Relaxed structures from a DFT study of an ordered monolayer of the phosphonic acid C12H11O3P (R-PO(OH)2 → RPO3H* + H*, R = biphenyl-4-yl, H* on a surface anion) on bare monoclinic WO3(001)

They can include metastable forms, forms that only their symmetry keeps from distorting, and reference structures, such as a clean host or a free molecule. Many lattices were held, and may come from another functional. Learned potentials proposed many of the starting structures, and made any amorphous part.

A slab (24 C, 22 H, 54 O, 2 P and 16 W atoms), relaxed in rev-vdW-DF2 with the first 32 atoms held:
118
Lattice="5.1873 5.2081 0 -5.2289 5.2081 0 0 0 48" pbc="T T F"
O -1.098 1.441 1.007
O -0.805 6.32 1
O -2.29 4.812 2.746
O 2.88 4.854 2.699
W -1.08 6.256 2.661
W 4.048 6.331 2.661
O -4.856 5.127 2.781
O -2.564 7.489 2.782
O 0.109 2.528 3.24
O 0.368 5.108 3.168
O 2.628 7.508 3.171
O 0.051 7.768 3.194
W 1.564 3.659 3.407
W -3.744 3.763 3.408
O 4.067 5.947 4.964
O -1.424 6.228 4.976
O 1.916 3.687 5.095
O -3.694 4.072 5.104
W -1.072 1.102 6.664
O 0.459 2.131 6.727
O -2.209 2.538 6.728
O 0.05 4.708 6.725
W -1.014 6.202 6.665
O 0.395 7.387 6.666
O 2.626 5.152 7.223
O -2.19 7.699 7.233
O -0.018 9.959 7.222
W 1.601 3.622 7.293
W -3.709 3.694 7.293
O -2.533 5.107 7.284
O -0.984 1.367 8.868
O -0.675 6.237 8.857
O 1.204 3.572 9.011
O 1.5 8.458 8.999
O -2.027 4.596 10.629
O 3.142 4.637 10.55
W -1.018 6.169 10.599
W 4.207 6.163 10.596
O -4.628 5.139 10.665
O -2.559 7.238 10.657
W 1.591 3.582 11.15
O 0.574 5.156 11.085
O 2.657 7.22 11.083
O 0.014 7.752 11.115
W 1.584 8.763 11.146
O 0.077 2.502 11.195
O 4.198 5.84 12.781
O -1.254 6.071 12.784
O 2 3.587 12.87
O -3.504 3.873 12.882
W -0.883 0.914 14.533
W -0.889 6.086 14.524
O 0.652 7.142 14.492
O 0.697 1.91 14.565
O -1.942 2.471 14.624
O 0.132 4.501 14.607
O -1.944 7.655 14.931
O 0.079 9.721 14.924
W -3.519 3.511 15.026
W 1.728 3.499 15.03
O 2.713 5.086 15.003
O -2.455 5.047 15.052
O -0.791 1.136 16.72
O -0.591 6.13 16.707
O 1.496 3.394 16.793
O 1.619 8.435 16.783
H -3.15 7.208 17.432
H 0.203 8.991 17.433
H -2.379 3.789 17.636
H 2.037 4.588 17.652
O -2.95 6.284 17.782
O -0.717 9.194 17.789
P 4.035 5.484 17.919
P -1.461 5.783 17.904
O -1.646 4.248 18.171
O 2.501 5.315 18.193
H 0.226 2.791 18.562
H 1.045 7.179 18.551
C -0.535 0.978 19.44
C -0.752 6.382 19.43
C 0.106 2.22 19.48
C 0.481 7.04 19.471
H 3.978 4.485 20.615
C 4.486 5.454 20.628
H -2.438 5.674 20.607
C -1.475 6.194 20.621
C 0.587 2.724 20.685
H 1.109 3.685 20.682
C 0.987 7.513 20.678
H 1.942 8.047 20.676
C -0.224 0.757 21.831
C -0.964 6.665 21.825
C 0.435 2.003 21.883
C 0.275 7.339 21.878
H -2.293 2.467 22.587
H 0.766 4.623 22.596
H 4.799 5.396 22.749
H -1.526 6.485 22.745
C 0.934 2.537 23.17
C 0.81 7.832 23.167
C 1.05 3.924 23.386
C 2.196 7.951 23.381
H -3.988 5.796 24.076
H -1.139 8.126 24.078
C 1.284 1.67 24.222
C -0.057 8.172 24.223
C -2.489 3.164 24.613
C 1.477 4.426 24.617
H -1.408 3.235 24.759
H 1.546 5.506 24.764
C 1.709 2.171 25.452
C 0.445 8.591 25.454
C -3.362 3.476 25.658
C 1.799 3.551 25.658
H -3.25 6.684 26.251
H -0.25 8.853 26.256
H -2.968 3.796 26.626
H 2.124 3.945 26.624

A slab (24 C, 22 H, 54 O, 2 P and 16 W atoms), relaxed in rev-vdW-DF2 with the first 32 atoms held:
118
Lattice="5.1873 5.2081 0 -5.2289 5.2081 0 0 0 48" pbc="T T F"
O -1.098 1.441 1.007
O -0.805 6.32 1
O -2.29 4.812 2.746
O 2.88 4.854 2.699
W -1.08 6.256 2.661
W 4.048 6.331 2.661
O -4.856 5.127 2.781
O -2.564 7.489 2.782
O 0.109 2.528 3.24
O 0.368 5.108 3.168
O 2.628 7.508 3.171
O 0.051 7.768 3.194
W 1.564 3.659 3.407
W -3.744 3.763 3.408
O 4.067 5.947 4.964
O -1.424 6.228 4.976
O 1.916 3.687 5.095
O -3.694 4.072 5.104
W -1.072 1.102 6.664
O 0.459 2.131 6.727
O -2.209 2.538 6.728
O 0.05 4.708 6.725
W -1.014 6.202 6.665
O 0.395 7.387 6.666
O 2.626 5.152 7.223
O -2.19 7.699 7.233
O -0.018 9.959 7.222
W 1.601 3.622 7.293
W -3.709 3.694 7.293
O -2.533 5.107 7.284
O -0.984 1.367 8.868
O -0.675 6.237 8.857
O 1.215 3.56 9.013
O 1.496 8.468 9.002
O -2.024 4.599 10.636
O 3.151 4.632 10.555
W -0.988 6.154 10.604
W 4.193 6.175 10.6
O -4.629 5.147 10.688
O -2.549 7.23 10.697
W 1.608 3.562 11.149
O 0.591 5.156 11.05
O 2.649 7.224 11.062
O 0.015 7.754 11.12
O 0.076 2.509 11.191
W 1.576 8.779 11.151
O 4.174 5.87 12.781
O -1.192 6.03 12.805
O 1.965 3.623 12.879
O -3.486 3.849 12.891
W -0.887 0.926 14.535
O 0.702 1.918 14.549
O 0.672 7.134 14.54
W -0.881 6.084 14.555
O -1.939 2.48 14.67
O 0.13 4.498 14.719
O -1.916 7.681 14.875
O 0.077 9.726 14.89
W -3.533 3.527 15.046
W 1.748 3.485 15.04
O 2.726 5.086 15.02
O -2.47 5.071 15.063
O -0.694 1.097 16.721
O -0.676 6.236 16.74
O 1.562 3.328 16.805
O 1.61 8.471 16.807
H 0.21 3.711 17.489
H 1.971 7.11 17.495
H 2.856 3.804 17.608
H -3.112 4.537 17.647
O -0.702 3.925 17.884
P -1.138 5.433 17.943
P 3.714 5.798 17.922
O 2.196 6.206 17.899
O 3.651 4.234 18.068
O -2.694 5.325 18.132
H 1.073 1.919 18.627
H 0.181 7.988 18.642
C -0.753 1.137 19.464
C 0.492 1.77 19.535
C -0.575 6.152 19.481
C 0.047 7.402 19.549
H -1.243 4.425 20.621
H 2.717 5.651 20.602
C 3.691 6.149 20.641
C -0.753 5.403 20.657
C 0.986 2.213 20.759
H 1.95 2.731 20.782
C 0.499 7.896 20.771
H 1.008 8.864 20.791
C -0.999 1.385 21.861
C 0.249 2.039 21.943
C -0.3 5.901 21.874
C 0.342 7.154 21.955
H -4.564 4.554 22.724
H -2.373 7.517 22.716
H -0.469 5.315 22.781
H 3.607 6.413 22.768
C 0.764 2.518 23.246
C 0.824 7.67 23.257
C 2.147 2.606 23.492
C 0.916 9.053 23.502
H -1.199 2.86 24.11
H 1.16 5.707 24.125
C -0.12 2.883 24.28
C 1.185 6.787 24.293
C 2.631 3.022 24.734
C -3.858 4.329 24.744
H -3.808 5.407 24.913
H -1.52 8.276 24.904
C 0.364 3.298 25.52
C 1.597 7.27 25.534
C 1.74 3.362 25.756
C 1.663 8.647 25.768
H -0.343 3.581 26.304
H 1.876 6.563 26.319
H 2.119 3.68 26.73
H -3.209 3.818 26.743

A slab (24 C, 22 H, 54 O, 2 P and 16 W atoms), relaxed in rev-vdW-DF2 with the first 32 atoms held:
118
Lattice="5.1873 5.2081 0 -5.2289 5.2081 0 0 0 48" pbc="T T F"
O -1.098 1.441 1.007
O -0.805 6.32 1
O -2.29 4.812 2.746
O 2.88 4.854 2.699
W -1.08 6.256 2.661
W 4.048 6.331 2.661
O -4.856 5.127 2.781
O -2.564 7.489 2.782
O 0.109 2.528 3.24
O 0.368 5.108 3.168
O 2.628 7.508 3.171
O 0.051 7.768 3.194
W 1.564 3.659 3.407
W -3.744 3.763 3.408
O 4.067 5.947 4.964
O -1.424 6.228 4.976
O 1.916 3.687 5.095
O -3.694 4.072 5.104
W -1.072 1.102 6.664
O 0.459 2.131 6.727
O -2.209 2.538 6.728
O 0.05 4.708 6.725
W -1.014 6.202 6.665
O 0.395 7.387 6.666
O 2.626 5.152 7.223
O -2.19 7.699 7.233
O -0.018 9.959 7.222
W 1.601 3.622 7.293
W -3.709 3.694 7.293
O -2.533 5.107 7.284
O -0.984 1.367 8.868
O -0.675 6.237 8.857
O 1.203 3.578 9.011
O 1.485 8.488 9.006
O 3.138 4.637 10.566
W -1.012 6.172 10.602
W 4.163 6.192 10.602
O -2.571 7.236 10.646
O -2.04 4.606 10.65
O -4.65 5.156 10.745
O 2.622 7.223 11.021
O 0.566 5.155 11.094
O -0.002 7.763 11.107
O 0.057 2.515 11.187
W 1.59 3.569 11.15
W 1.557 8.794 11.153
O 4.09 5.937 12.801
O -1.269 6.123 12.785
O 1.991 3.551 12.873
O -3.469 3.783 12.901
O 0.083 4.481 14.549
W -0.909 6.062 14.527
O 0.645 1.89 14.589
W 4.254 6.059 14.564
O 0.621 7.13 14.557
O -1.977 2.453 14.843
O 0.024 9.684 14.798
W 1.68 3.454 15.032
O -2.522 5.068 15.011
O 2.656 5.069 14.996
O -1.986 7.639 14.997
W 1.655 8.722 15.057
O -0.653 5.944 16.694
O -0.681 0.896 16.763
O 1.402 3.427 16.788
O 1.462 8.574 16.824
H 2.077 4.804 17.508
H 0.041 8.419 17.492
H 1.956 2.189 17.552
H -2.576 2.999 17.779
O 2.234 5.701 17.925
P -1.216 6.68 17.898
O -0.881 8.221 17.871
P 3.676 6.324 18.015
O -2.775 6.651 18.037
O -1.821 2.618 18.35
H 0.105 4.145 18.525
H -4.186 4.914 18.574
C 0.005 4.715 19.447
C -0.616 5.967 19.42
C -4.722 5.063 19.509
C 4.471 5.739 19.506
H 1.022 3.239 20.622
C 0.508 4.205 20.64
C -0.755 6.695 20.614
H -1.247 7.672 20.613
H -3.236 4.037 20.667
C -4.183 4.584 20.7
C 3.789 5.934 20.72
H 2.833 6.467 20.736
C 0.397 4.927 21.841
C -0.258 6.176 21.806
C 4.33 5.453 21.907
C 0.331 9.972 21.921
H 0.814 2.308 22.514
H -2.222 4.389 22.563
H -0.4 6.746 22.728
H 3.798 5.64 22.843
C 0.936 4.39 23.112
C 0.894 9.47 23.195
C 1.093 3.005 23.308
C -2.904 4.124 23.374
H 1.213 6.334 24.04
C 1.285 5.252 24.17
H -1.035 9.2 24.152
C 0.05 9.141 24.272
C 1.555 2.497 24.523
C -2.377 3.7 24.596
H -1.294 3.617 24.716
H -3.574 6.625 24.653
C 1.744 4.745 25.385
C 0.576 8.718 25.492
C 1.872 3.365 25.571
C -3.228 3.401 25.662
H 2.011 5.436 26.188
H -0.102 8.464 26.31
H 2.226 2.967 26.525
H -2.814 3.079 26.621

A slab (12 C, 11 H, 51 O, 1 P and 16 W atoms), relaxed in rev-vdW-DF2 with the first 32 atoms held:
91
Lattice="5.1873 5.2081 0 -5.2289 5.2081 0 0 0 48" pbc="T T F"
O -1.098 1.441 1.007
O -0.805 6.32 1
O -2.29 4.812 2.746
O 2.88 4.854 2.699
W -1.08 6.256 2.661
W 4.048 6.331 2.661
O -4.856 5.127 2.781
O -2.564 7.489 2.782
O 0.109 2.528 3.24
O 0.368 5.108 3.168
O 2.628 7.508 3.171
O 0.051 7.768 3.194
W 1.564 3.659 3.407
W -3.744 3.763 3.408
O 4.067 5.947 4.964
O -1.424 6.228 4.976
O 1.916 3.687 5.095
O -3.694 4.072 5.104
W -1.072 1.102 6.664
O 0.459 2.131 6.727
O -2.209 2.538 6.728
O 0.05 4.708 6.725
W -1.014 6.202 6.665
O 0.395 7.387 6.666
O 2.626 5.152 7.223
O -2.19 7.699 7.233
O -0.018 9.959 7.222
W 1.601 3.622 7.293
W -3.709 3.694 7.293
O -2.533 5.107 7.284
O -0.984 1.367 8.868
O -0.675 6.237 8.857
O 1.19 3.597 9.011
O 1.498 8.46 9.002
O -2.055 4.613 10.636
O 3.108 4.659 10.558
W -1.06 6.194 10.578
W 4.216 6.159 10.597
O -2.576 7.272 10.603
O -4.645 5.123 10.667
O 0.521 5.158 11.141
O 2.664 7.229 11.112
O 0.006 7.741 11.13
O 0.077 2.492 11.205
W 1.565 3.613 11.167
W 1.582 8.75 11.181
O -1.434 6.143 12.738
O 4.203 5.792 12.789
O 2.003 3.573 12.881
O -3.522 3.87 12.915
W -1.009 6.113 14.434
O 0.641 1.963 14.512
W 4.309 6.073 14.541
O -2.016 2.418 14.592
O 0.09 4.589 14.564
O 0.52 7.166 14.588
O 2.718 5.051 15.026
O 0.119 9.751 14.993
W 1.654 3.522 15.077
O -2.019 7.598 15.102
W 1.687 8.673 15.135
O -2.404 5.026 15.196
O -0.79 1.176 16.651
O 1.259 3.481 16.779
O 1.673 8.296 16.836
H 0.7 2.711 18.021
H 2.434 7.484 17.998
P -0.836 1.19 18.165
H 2.523 4.237 18.472
O 0.317 2.094 18.732
O 2.953 6.921 18.661
C 3.454 3.941 18.954
C 4.543 4.824 18.968
H -2.527 7.222 19.509
H -3.82 5.107 19.606
C -1.672 7.9 19.553
C 0.508 9.642 19.592
C -0.492 7.505 20.21
C 0.595 8.399 20.213
H 1.672 5.86 20.438
H 1.522 8.122 20.718
C 0.783 5.462 20.931
C -0.419 6.191 20.887
C -1.558 5.642 21.505
H -2.493 6.208 21.515
H 1.777 3.665 21.573
C 0.837 4.221 21.564
C -1.499 4.404 22.142
C -0.301 3.685 22.169
H -2.39 4.005 22.632
H -0.256 2.712 22.664

A slab (12 C, 11 H, 51 O, 1 P and 16 W atoms), relaxed in rev-vdW-DF2 with the first 32 atoms held:
91
Lattice="5.1873 5.2081 0 -5.2289 5.2081 0 0 0 48" pbc="T T F"
O -1.098 1.441 1.007
O -0.805 6.32 1
O -2.29 4.812 2.746
O 2.88 4.854 2.699
W -1.08 6.256 2.661
W 4.048 6.331 2.661
O -4.856 5.127 2.781
O -2.564 7.489 2.782
O 0.109 2.528 3.24
O 0.368 5.108 3.168
O 2.628 7.508 3.171
O 0.051 7.768 3.194
W 1.564 3.659 3.407
W -3.744 3.763 3.408
O 4.067 5.947 4.964
O -1.424 6.228 4.976
O 1.916 3.687 5.095
O -3.694 4.072 5.104
W -1.072 1.102 6.664
O 0.459 2.131 6.727
O -2.209 2.538 6.728
O 0.05 4.708 6.725
W -1.014 6.202 6.665
O 0.395 7.387 6.666
O 2.626 5.152 7.223
O -2.19 7.699 7.233
O -0.018 9.959 7.222
W 1.601 3.622 7.293
W -3.709 3.694 7.293
O -2.533 5.107 7.284
O -0.984 1.367 8.868
O -0.675 6.237 8.857
O 1.182 3.603 9.01
O 1.507 8.459 9.001
O -2.052 4.618 10.649
O 3.103 4.659 10.556
W 4.226 6.149 10.595
W -1.068 6.211 10.577
O -2.583 7.278 10.586
O -4.64 5.118 10.658
O 2.669 7.224 11.121
O 0.008 7.745 11.122
O 0.072 2.49 11.201
W 1.553 3.623 11.162
O 0.512 5.162 11.152
W 1.596 8.743 11.184
O -1.455 6.19 12.739
O 4.226 5.763 12.785
O 1.992 3.569 12.875
O -3.52 3.862 12.918
W -1.051 6.173 14.44
O 0.632 1.957 14.52
W 4.328 6.015 14.541
O -2.003 2.397 14.579
O 0.06 4.604 14.556
O 0.516 7.159 14.615
O 2.711 5.044 15.006
O 0.133 9.725 14.999
W 1.571 3.557 15.062
O -2.048 7.618 15.1
W 1.736 8.643 15.139
O -2.404 5.026 15.197
O -0.803 1.151 16.64
O 1.238 3.514 16.775
O 1.739 8.279 16.843
H 3.493 3.763 17.361
H 0.757 2.703 18.056
H 2.504 7.453 18.054
P -0.776 1.151 18.154
H -1.441 6.716 18.316
C -1.158 8.847 18.275
O 0.402 2.02 18.715
O 3.037 6.899 18.707
C -0.988 7.578 18.816
C 4.658 4.755 18.884
C -0.22 7.385 19.978
C 0.2 9.789 20.044
H -2.063 5.394 20.129
H -4.523 5.444 20.526
C -1.098 5.111 20.558
C -0.039 6.036 20.556
C 0.367 8.514 20.579
H -1.769 3.143 21.112
C -0.937 3.849 21.125
C 1.19 5.649 21.117
H 2.038 6.335 21.077
H 0.946 8.391 21.497
C 0.288 3.479 21.685
C 1.354 4.38 21.669
H 0.415 2.485 22.119
H 2.325 4.089 22.078

A slab (12 C, 11 H, 51 O, 1 P and 16 W atoms), relaxed in rev-vdW-DF2 with the first 32 atoms held:
91
Lattice="5.1873 5.2081 0 -5.2289 5.2081 0 0 0 48" pbc="T T F"
O -1.098 1.441 1.007
O -0.805 6.32 1
O -2.29 4.812 2.746
O 2.88 4.854 2.699
W -1.08 6.256 2.661
W 4.048 6.331 2.661
O -4.856 5.127 2.781
O -2.564 7.489 2.782
O 0.109 2.528 3.24
O 0.368 5.108 3.168
O 2.628 7.508 3.171
O 0.051 7.768 3.194
W 1.564 3.659 3.407
W -3.744 3.763 3.408
O 4.067 5.947 4.964
O -1.424 6.228 4.976
O 1.916 3.687 5.095
O -3.694 4.072 5.104
W -1.072 1.102 6.664
O 0.459 2.131 6.727
O -2.209 2.538 6.728
O 0.05 4.708 6.725
W -1.014 6.202 6.665
O 0.395 7.387 6.666
O 2.626 5.152 7.223
O -2.19 7.699 7.233
O -0.018 9.959 7.222
W 1.601 3.622 7.293
W -3.709 3.694 7.293
O -2.533 5.107 7.284
O -0.984 1.367 8.868
O -0.675 6.237 8.857
O 1.204 3.582 9.014
O 1.534 8.444 8.998
O 3.129 4.646 10.568
O -4.607 5.113 10.601
W 4.256 6.129 10.575
W -1.02 6.208 10.6
O -2.016 4.611 10.663
O -2.555 7.262 10.65
O 0.552 5.154 11.122
O 0.041 7.751 11.097
O 0.089 2.472 11.207
W 1.577 3.598 11.186
O 2.702 7.213 11.152
W 1.64 8.738 11.164
O 4.326 5.67 12.738
O -1.293 6.179 12.799
O 1.967 3.583 12.907
O -3.534 3.888 12.895
W 4.335 5.994 14.457
W -0.976 6.217 14.547
O 0.6 7.232 14.528
O -1.922 2.388 14.555
O 0.141 4.609 14.589
O 0.607 1.943 14.759
O -2.436 5.041 15.036
O -2.039 7.694 15.021
W -3.414 3.456 15.078
O 2.781 5.11 15.098
O 0.134 9.776 15.119
W 1.595 3.582 15.164
O -0.629 6.133 16.654
O 1.883 8.337 16.794
O 1.318 3.597 16.883
H -0.206 8.538 17.512
H -2.727 4.322 17.761
P -1.125 5.887 18.064
H 0.533 4.47 18.163
O -2.535 5.212 18.197
C -0.832 8.592 18.401
H 4.528 5.523 18.515
O -0.056 4.98 18.799
C -1.379 7.42 18.937
C 4.115 4.62 18.974
C 3.271 4.727 20.093
C -2.214 7.505 20.064
H -0.338 1.749 20.195
H -2.663 6.602 20.484
C -1.339 1.91 20.606
C 2.738 3.538 20.632
C 2.929 6.054 20.651
H -0.955 3.982 21.04
C -1.683 3.171 21.093
H 0.916 5.497 21.211
C 1.658 6.297 21.202
H 2.095 3.589 21.514
C -2.953 3.398 21.626
C 1.311 7.56 21.677
H -3.227 4.388 21.999
H 0.308 7.733 22.073
